Relaxed structures: amorphous Si83Al9B8 oxynitride with 40% N

A learned potential made each cell by melting and quenching, and DFT then relaxed it at 0 K.

A cell of the glass, with its volume free (Al4B3N25O37Si32), relaxed in r2SCAN+rVV10:
101
Lattice="10.9591 0 0 0 10.9591 0 0 0 10.9591" pbc="T T T"
N 2.79 8.532 0.231
B 1.665 7.697 0.35
Si 0.741 5.232 0.501
O 3.577 3.283 0.568
O 10.151 5.606 0.6
Si 10.098 8.775 0.759
Si 9.41 0.618 1.019
O 0.585 7.989 1.047
Si 2.111 3.528 1.226
N 4.513 10.428 1.369
N 10.379 10.293 1.609
N 9.768 2.107 1.695
Si 3.2 9.357 1.705
O 1.777 5.068 1.786
Si 9.373 6.116 1.937
N 9.163 7.843 1.867
O 1.706 2.368 2.267
N 8.2 4.884 2.314
O 6.02 6.523 2.526
O 1.996 10.109 2.476
O 6.01 1.149 2.745
Si 8.946 3.316 2.713
O 3.949 8.223 2.662
Si 0.201 2.181 2.873
Si 5.39 10.649 2.855
O 5.861 3.758 2.974
N 6.481 9.301 3.006
Si 6.698 5.144 3.114
Si 5.476 7.926 3.104
Si 0.453 10.337 3.081
N 10.439 6.26 3.288
N 10.442 3.6 3.481
Si 9.961 7.865 3.507
Si 6.419 2.393 3.705
N 0.075 0.849 3.886
N 8.067 2.501 3.884
N 0.213 8.927 4.084
O 8.534 10.744 4.065
Si 7.745 9.403 4.215
Si 0.009 4.984 4.256
O 4.518 10.48 4.277
O 8.604 8.039 4.395
O 1.505 4.646 4.583
O 4.039 5.79 4.581
Al 9.226 1.231 4.757
O 6.693 5.452 4.755
O 5.516 7.782 4.856
O 5.696 2.144 5.121
Si 5.357 6.13 5.368
Al 2.547 5.631 5.471
Si 1.078 8.632 5.619
O 2.392 9.62 5.599
O 10.192 5.4 5.677
O 7.035 9.435 5.698
O 1.657 7.127 5.779
B 5.863 8.843 5.835
Si 3.832 10.288 5.777
N 3.756 0.863 6.492
B 9.351 4.932 6.52
N 9.211 1.616 6.562
Si 5.222 1.722 6.575
O 3.132 4.562 6.741
N 4.934 9.27 6.811
O 5.238 6.283 6.942
O 0.104 9.088 6.853
O 0.967 0.748 7.187
N 8.536 4.423 7.377
O 6.226 0.829 7.545
Si 10.42 1.071 7.624
Al 2.472 1.349 7.587
N 5.232 3.021 7.701
Si 8.888 2.862 7.834
Si 3.87 3.971 7.999
O 1.189 5.031 8.434
Si 4.566 6.64 8.4
O 9.873 10.601 8.406
Si 5.67 9.296 8.459
N 10.413 2.474 8.606
O 0.244 7.416 8.599
N 3.016 7.411 8.596
Si 10.956 9.062 8.551
Si 6.198 1.989 8.753
N 2.763 2.768 8.796
Si 1.528 6.524 8.792
O 7.211 9.723 8.847
O 7.709 2.459 8.938
O 5.659 7.7 8.941
Al 0.878 3.448 9.129
O 4.315 5.158 9.059
O 1.511 9.633 9.074
N 4.368 9.918 9.432
Si 2.941 8.932 9.493
Si 8.632 10.153 9.608
N 9.785 8.93 10.037
N 5.201 1.573 10.103
Si 3.599 2.26 10.267
O 1.563 6.449 10.575
Si 4.457 0.105 10.723
O 2.93 0.822 10.688
N 8.336 0.283 10.814
N 1.005 3.692 10.895

A cell of the glass, with its volume free (Al3B3N24O37Si32), relaxed in r2SCAN+rVV10:
99
Lattice="10.6377 0 0 0 10.6377 0 0 0 10.6377" pbc="T T T"
Si 5.211 2.803 0.058
N 2.88 10.097 0.331
Si 4.438 0.215 0.448
Si 6.811 4.653 0.388
Al 0.263 7.206 0.724
O 6.961 7.674 0.843
N 4.425 1.762 0.941
Si 1.462 3.998 1.062
O 5.291 4.289 1.099
O 1.181 5.635 1.199
Si 6.954 9.242 1.244
N 0.144 2.912 1.283
O 1.041 8.537 1.43
O 7.882 5.057 1.489
N 5.366 9.845 1.523
O 9.404 7.127 1.557
O 3.51 6.244 1.701
Si 1.924 9.824 1.716
O 0.976 0.445 2.082
B 2.246 5.893 2.234
Si 4.326 4.969 2.345
O 9.211 1.195 2.525
Si 0.095 1.715 2.513
N 2.582 4.162 2.485
Si 4.53 8.991 2.673
N 8.118 9.345 2.654
Si 8.828 7.785 2.898
Si 8.406 5.046 3.036
N 3.005 9.572 3.083
O 3.081 1.749 3.235
O 10.017 5.141 3.278
O 1.762 6.544 3.33
O 5.615 2.309 3.382
N 5.429 8.063 3.543
Si 8.659 0.085 3.583
O 8.019 3.579 3.578
N 5.248 5.179 3.653
N 7.794 6.53 3.834
Si 2.275 3.004 3.886
Si 0.35 6.23 4.035
N 0.65 2.319 4.09
Si 5.85 6.63 4.129
N 10.128 7.706 4.071
Si 7.003 2.471 4.155
Si 4.335 1.877 4.253
O 7.532 0.965 4.35
Si 3.16 10.031 4.768
N 9.912 10.431 4.772
O 4.463 0.421 4.943
N 3.539 3.204 5.147
O 1.899 0.262 5.298
Si 0.47 1 5.305
O 0.877 5.353 5.319
Si 10.085 8.792 5.383
O 6.55 3.089 5.592
Si 7.803 6.84 5.698
O 6.191 6.866 5.748
O 3.411 8.777 5.723
N 8.685 8.205 6.268
O 0.756 8.655 6.251
O 8.921 2.922 6.357
B 3.78 3.909 6.423
O 8.111 5.361 6.379
Si 7.621 3.832 6.502
Si 1.306 5.048 6.83
Al 2.292 8.283 6.905
N 0.272 1.499 7.02
O 4.987 4.501 6.971
N 2.619 4.055 7.296
O 1.728 6.523 7.404
Si 10.029 2.878 7.514
O 0.069 4.353 7.584
Si 8.597 8.947 7.88
O 7.354 10.047 7.925
O 7.098 3.492 8.087
O 9.979 9.812 8.131
Si 0.487 0.308 8.279
O 2.062 10.573 8.261
Si 5.636 4.439 8.495
N 2.911 8.269 8.649
O 8.466 7.757 8.948
Si 2.88 4.056 9.029
Si 2.091 6.895 9.046
O 5.821 8.23 8.984
Si 6.234 9.773 9.113
N 9.312 2.868 9.158
B 7.893 3.028 9.324
N 4.481 3.461 9.285
Si 3.135 9.802 9.289
N 4.732 10.56 9.359
O 2.989 5.624 9.512
N 6.461 5.508 9.589
O 0.651 7.002 9.709
O 0.304 0.979 9.768
Al 6.994 7.256 9.758
N 1.599 3.47 10.034
Si 0.102 2.505 10.225
N 6.989 3.021 10.454
O 7.222 10.075 10.47

A cell of the glass, with its volume free (Al4B3N25O37Si32), relaxed in r2SCAN+rVV10:
101
Lattice="10.6403 0 0 0 10.6403 0 0 0 10.6403" pbc="T T T"
N 3.655 0.892 0.01
N 0.365 5.483 0.004
N 8.724 1.543 0.055
Si 7.924 6.765 0.102
Si 5.688 8.617 0.257
B 9.866 0.805 0.587
N 9.144 7.824 0.643
Si 7.263 2.056 0.836
Si 5.047 4.177 0.886
O 4.538 7.871 1.114
N 6.53 3.59 1.378
O 7.482 6.063 1.533
N 2.118 7.251 1.511
Si 10.492 4.881 1.553
Si 3.323 0.584 1.668
N 0.014 1.15 1.728
O 9.071 4.068 1.658
O 4.345 5.35 1.674
N 6.648 9.089 1.677
B 1.741 8.646 1.889
Si 3.697 6.84 1.981
N 2.266 9.919 2.127
O 7.165 1.172 2.194
O 0.922 3.885 2.201
Si 9.775 7.64 2.188
O 0.332 8.724 2.249
Si 7.633 4.591 2.259
O 4.737 0.307 2.453
N 2.755 1.987 2.508
Si 1.037 2.278 2.46
O 10.248 6.155 2.569
Si 6.257 10.532 2.582
Al 0.61 10.518 3.05
Si 7.022 8.323 3.207
O 8.762 8.155 3.458
O 3.739 6.876 3.592
N 7.373 4.524 3.935
O 6.592 6.923 3.862
N 0.815 1.647 4.127
N 6.649 9.736 4.055
Al 2.723 1.985 4.386
O 10.516 9.779 4.456
B 6.887 5.727 4.55
O 7.691 1.289 4.974
Si 9.52 8.72 5.027
Si 3.201 7.209 5.063
O 2.693 8.746 5.098
Al 7.674 3.012 5.256
O 1.795 3.494 5.261
O 3.987 1.55 5.448
Si 0.309 2.588 5.484
Si 7.171 10.498 5.496
O 4.094 4.543 5.558
O 10.124 7.344 5.63
N 9.429 3.358 5.847
N 1.976 6.179 5.766
N 6.553 5.693 5.964
O 4.42 7.311 6.107
N 8.395 9.376 6.119
Si 2.577 4.627 6.158
O 1.726 0.092 6.339
Si 5.48 4.425 6.438
N 6.106 2.908 6.466
Si 2.418 9.311 6.6
N 5.95 -0.001 6.7
Si 5.049 1.49 6.692
Si 0.686 6.927 6.668
Si 5.685 6.812 6.93
N 0.497 2.148 7.156
O 1.318 8.292 7.247
Si 9.619 2.855 7.5
O 6.355 8.06 7.629
Si 0.951 0.625 7.668
O 2.611 4.281 7.713
O 3.585 9.503 7.692
Si 8.889 9.576 7.776
O 10.175 10.519 7.839
O 5.081 5.451 7.852
O 0.114 6.039 7.9
O 8.35 1.962 7.964
N 4.286 1.415 8.245
Si 6.069 9.62 8.153
O 9.379 8.305 8.681
N 7.617 10.191 8.722
O 9.846 3.81 8.776
O 1.87 0.225 8.933
Al 3.638 4.919 8.94
Si 3.551 10.606 9.054
Si 10.052 5.326 9.195
Si 7.785 1.16 9.264
O 8.528 5.798 9.597
N 5.078 9.56 9.585
O 2.892 6.236 9.75
Si 4.682 1.99 9.79
O 0.929 8.087 10.017
N 6.366 1.742 10.06
N 4.363 3.68 10.122
Si 10.075 8.708 10.116
O 6.582 7.434 10.188
Si 1.618 6.728 10.585
O 10.118 10.231 10.576

A cell of the glass, with its volume free (Al3B3N24O37Si32), relaxed in r2SCAN+rVV10:
99
Lattice="10.7681 0 0 0 10.7681 0 0 0 10.7681" pbc="T T T"
O 2.599 0.882 0.134
O 4.733 7.68 0.058
O 7.597 5.519 0.55
Si 1.976 7.146 0.543
N 2.269 5.514 0.821
O 9.643 10.33 0.856
O 1.286 3.132 1.081
O 0.481 7.563 1.149
N 4.509 10.171 1.3
O 7.546 1.493 1.423
Si 4.441 8.452 1.454
O 2.834 8.09 1.622
Al 7.307 4.632 1.946
O 5.088 1.923 2.426
N 8.786 3.575 2.402
Si 9.858 10.309 2.429
B 10.014 4.098 2.577
N 5.624 4.666 2.55
Al 2.296 4.923 2.605
Si 0.374 8.14 2.634
O 0.85 9.896 2.593
Si 4.834 0.357 2.688
N 5.463 7.778 2.654
Si 8.213 1.984 2.856
N 9.521 8.723 2.915
O 3.103 3.458 3.016
N 0.283 4.812 3.011
Si 4.679 3.332 3.198
Si 5.046 6.15 3.289
O 6.135 10.377 3.328
N 9.459 0.879 3.402
O 3.453 6.031 3.421
N 3.581 0.097 3.816
Si 1.907 10.607 3.753
Si 6.034 8.845 3.887
N 0.728 7.242 4.024
O 1.138 1.181 4.15
O 7.346 2.219 4.176
Si 10.518 5.828 4.308
Si 8.919 8.044 4.331
N 8.8 6.334 4.439
O 5.979 6.297 4.628
Si 10.443 1.334 4.837
O 5.101 3.254 4.765
N 7.485 8.768 4.802
N 2.009 9.391 4.914
O 4.888 8.783 5.054
Si 3.642 9.794 5.202
O 10.223 2.858 5.283
Si 6.566 2.968 5.449
Si 7.314 5.964 5.492
Si 1.128 8.122 5.587
O 10.022 8.387 5.605
O 7.401 4.38 5.701
O 0.247 5.219 5.696
O 10.441 0.495 6.233
Si 0.302 3.764 6.375
O 1.941 7.126 6.549
Si 7.3 8.745 6.505
O 1.793 3.228 6.656
O 3.745 10.245 6.734
N 6.442 2.134 6.855
N 7.114 7.041 6.867
B 9.928 8.895 6.942
N 0.577 9.067 7.284
B 5.228 2.2 7.39
N 8.693 9.261 7.424
N 6.367 9.892 7.429
Si 0.468 10.756 7.615
O 10.349 3.859 7.802
Si 4.749 9.582 7.823
O 1.623 1.011 7.994
N 4.051 2.228 7.958
Si 2.452 2.484 7.983
Al 1.248 7.486 8.142
N 4.716 7.825 8.104
O 10.589 6.526 8.271
Si 6.278 7.119 8.406
Si 7.582 9.774 8.689
Si 10.064 5.117 8.8
O 8.477 5.058 8.903
O 10.357 10.521 8.97
O 6.084 5.679 9.158
O 7.146 8.284 9.332
N 4.057 9.881 9.359
N 1.936 3.176 9.497
Si 3.85 8.141 9.532
N 7.938 0.412 9.747
N 2.239 7.617 9.687
Si 7.263 4.822 9.905
Si 9.625 0.397 10.225
O 7.069 3.2 10.226
O 10.746 4.882 10.256
O 5.374 1.259 10.45
Si 4.105 0.234 10.612
Si 6.937 1.606 10.621
O 10.624 1.616 10.568
Si 1.453 2.005 10.662
Si 1.452 4.346 10.696

A cell of the glass, with its volume free (Al4B3N25O37Si32), relaxed in r2SCAN+rVV10:
101
Lattice="11.0018 0 0 0 11.0018 0 0 0 11.0018" pbc="T T T"
Si 2.334 0.672 0.13
N 3.613 1.769 0.24
O 5.248 3.632 0.35
N 5.419 9.484 0.297
O 2.774 10.149 0.315
O 2.594 5.318 0.409
Si 10.768 1.941 0.945
N 10.039 9.273 0.904
N 0.945 0.733 1.017
O 7.259 2.073 0.963
Si 9.061 7.946 0.982
Si 7.982 0.634 1.156
O 7.48 8.331 1.545
N 9.574 0.912 1.607
Al 4.335 2.711 1.676
Si 10.731 10.533 1.683
O 0.017 3.274 1.856
Si 2.795 5.349 2.04
Si 6.222 9.336 1.95
O 9.669 6.89 2.078
O 3.416 3.923 2.441
N 6.983 10.887 2.356
O 3.662 6.588 2.531
O 1.318 5.417 2.736
N 5.567 2.346 2.995
Si 0.377 4.178 3.158
N 7.447 4.505 3.239
O 0.43 10.397 3.169
N 5.102 9.097 3.289
Si 6.559 1.059 3.528
B 8.698 4.682 3.491
Si 9.927 6.843 3.643
Si 6.08 3.762 3.664
N 9.989 5.026 3.769
Al 3.786 7.794 3.75
O 2.42 8.808 4.125
Si 0.96 9.409 4.346
O 7.827 1.748 4.351
O 1.094 3.31 4.351
N 10.795 8.152 4.379
N 8.564 7.479 4.495
O 5.676 0.42 4.739
B 9.458 8.643 4.717
O 5.132 4.398 4.762
Si 5.237 9.895 4.809
O 9.076 9.861 5.152
N 4.449 7.038 5.392
O 6.428 9.016 5.644
O 10.147 1.344 5.714
Si 8.589 1.763 5.802
Si 5.283 5.625 5.821
O 0.86 10.313 5.782
Si 1.32 3.356 5.957
O 6.856 5.981 5.97
Si 8.205 6.893 6.024
N 4.276 9.686 6.336
O 8.511 3.28 6.406
O 2.52 4.341 6.439
O 9.347 5.836 6.44
Al 7.876 9.806 6.406
Si 0.359 0.644 6.54
Si 5.067 8.163 6.488
O 7.751 0.647 6.742
N 1.638 1.833 6.725
O 0.008 3.904 6.652
Si 9.562 4.404 7.083
N 8.271 8.171 7.193
N 4.857 5.068 7.401
O 3.927 0.875 7.865
Si 3.267 4.637 7.85
Si 4.559 10.385 7.898
N 5.605 7.663 8.003
O 10.821 0.614 8.142
Si 2.635 1.772 8.108
Al 7.02 1.203 8.442
Si 7.313 7.747 8.478
Si 5.613 6.023 8.596
N 6.15 10.562 8.557
O 8.507 1.976 8.802
N 3.274 3.195 8.817
N 9.599 4.567 8.772
O 2.566 5.813 8.771
N 7.271 6.082 8.914
O 3.751 9.572 9.037
B 0.249 1.259 9.274
O 1.73 1.036 9.435
N 5.997 2.396 9.436
Si 9.264 3.112 9.614
O 7.544 8.645 9.777
Si 8.557 5.51 9.859
Si 4.438 2.701 10.038
O 4.796 5.786 9.977
Si 6.603 9.912 10.101
N 10.631 2.2 10.201
Si 3.228 6.193 10.226
Si 3.857 9.19 10.62
N 8.18 4.029 10.685
O 9.06 6.781 10.728
O 3.217 7.717 10.697
O 7.679 10.962 10.706
Si 6.782 3.093 10.826

A cell of the glass, with its volume free (Al3B4N25O37Si32), relaxed in r2SCAN+rVV10:
101
Lattice="10.6811 0 0 0 10.6811 0 0 0 10.6811" pbc="T T T"
N 7.137 2.416 0.009
O 4.508 2.223 0.391
O 9.718 3.313 0.366
N 1.902 3.423 0.449
O 2.455 0.195 0.454
N 9.103 10.346 0.585
O 3.791 6.407 0.774
O 7.788 5.332 0.943
Si 7.477 9.791 1.057
N 6.362 0.427 1.235
O 9.897 7.868 1.361
Si 10.647 6.48 1.496
Si 7.191 1.949 1.709
B 4.664 2.653 1.823
Si 1.767 0.097 1.959
Si 9.774 9.427 1.989
O 0.784 9.531 1.952
Si 1.83 2.917 2.054
B 8.416 5.17 2.157
N 0.82 1.523 2.269
O 8.647 2.028 2.351
N 5.941 2.93 2.407
O 9.71 5.486 2.366
N 3.471 2.616 2.512
O 1.279 6.585 2.487
Al 4.051 6.662 2.45
O 4.108 8.364 2.518
N 7.901 9.086 2.537
O 5.321 5.575 2.721
Si 9.975 1.397 3.087
N 2.982 0.12 3.199
N 1.34 3.995 3.186
O 7.758 4.669 3.229
Si 6.164 4.398 3.341
N 9.653 10.473 3.54
Si 3.907 9.456 3.636
Si 1.547 5.564 3.743
Si 3.441 1.633 3.918
Si 8.031 9.965 4.008
O 3.094 6.283 4.144
O 5.393 9.924 4.137
O 7.148 0.734 4.156
B 5.812 0.528 4.325
O 10.108 2.467 4.394
O 4.899 1.499 4.623
O 2.443 2.385 4.907
Si 1.06 3.36 4.864
O 5.861 4.437 4.944
O 3.248 8.813 4.966
N 0.809 5.097 5.184
Si 3.48 7.319 5.494
N 7.644 9.314 5.691
N 5.261 7.154 5.819
Si 9.77 2.27 6.073
Si 5.925 5.536 6.134
O 9.311 0.752 6.292
N 0.621 2.69 6.433
Si 6.23 8.502 6.474
O 8.73 3.398 6.598
O 7.477 5.632 6.679
N 2.257 7.164 6.674
Al 1.107 5.706 6.796
Si 8.205 10.451 6.924
O 6.949 0.805 7.28
O 4.945 4.902 7.253
N 5.223 9.683 7.288
Si 8.596 4.753 7.465
O 2.306 4.534 7.552
O 10.108 5.681 7.69
B 5.855 0.208 7.805
Al 1.529 2.867 7.91
O 6.9 7.915 7.862
Si 3.698 5.088 8.244
Si 2.323 7.819 8.273
N 8.719 9.768 8.448
N 2.742 9.474 8.712
O 0.754 7.582 8.771
N 3.509 6.665 8.863
Si 4.458 9.594 8.864
N 2.538 1.715 8.972
O 0.375 3.618 8.951
N 5.28 0.455 9.138
O 9.116 1.614 9.139
N 8.133 4.388 9.072
Si 7.861 8.417 9.067
Si 10.281 6.536 9.232
O 3.953 4.014 9.429
O 0.424 10.653 9.404
Si 2.007 0.159 9.537
N 8.678 6.989 9.518
Si 9.517 0.092 9.653
Si 8.555 2.926 9.935
O 6.031 6.191 9.922
Si 3.159 2.794 10.128
Si 7.585 5.728 10.076
O 4.774 8.553 10.056
Si 4.576 6.94 10.187
O 7.12 8.861 10.449
Si 5.875 1.272 10.48
Si 0.408 4.011 10.481
N 0.217 5.726 10.621
